Relaxed surfaces of NaK2As (P63/mmc)

Miller indices refer to the conventional cell with roughly a = 5.3 Å, c = 10.5 Å. A slab's termination, or an adsorbate's site, needn't be the most stable one. Unless it was free, the lattice is the bulk crystal's, which may come from another functional.

A (0001) slab (4 As, 8 K and 4 Na atoms), relaxed in r2SCAN+rVV10:
16
Lattice="5.2952 0 0 -2.6476 4.5858 0 0 0 34.6233" pbc="T T F"
K 0 3.057 7.742
Na 0 0 9.472
As 2.648 1.529 9.488
K 0 3.057 11.212
K 2.648 1.529 12.989
Na 0 0 14.711
As 0 3.057 14.707
K 2.648 1.529 16.423
K 0 3.057 18.201
Na 0 0 19.912
As 2.648 1.529 19.916
K 0 3.057 21.634
K 2.648 1.529 23.411
As 0 3.057 25.136
Na 0 0 25.152
K 2.648 1.529 26.882

A (10-10) slab (6 As, 12 K and 6 Na atoms), relaxed in r2SCAN+rVV10:
24
Lattice="5.2952 0 0 0 10.4199 0 0 0 29.3173" pbc="T T F"
Na 0 2.605 8.02
K 2.648 6.003 9.05
K 2.648 9.627 9.05
As 2.648 2.605 9.393
As 0 7.815 10.683
K 0 0.84 10.929
K 0 4.37 10.929
Na 2.648 7.815 12.178
Na 2.648 2.605 12.42
K 0 6.117 13.868
K 0 9.513 13.868
As 0 2.605 13.966
K 2.648 0.907 15.45
K 2.648 4.303 15.45
As 2.648 7.815 15.351
Na 0 7.815 16.898
Na 0 2.605 17.139
K 2.648 6.05 18.388
K 2.648 9.579 18.388
As 2.648 2.605 18.635
As 0 7.815 19.924
K 0 0.793 20.267
K 0 4.417 20.267
Na 2.648 7.815 21.297
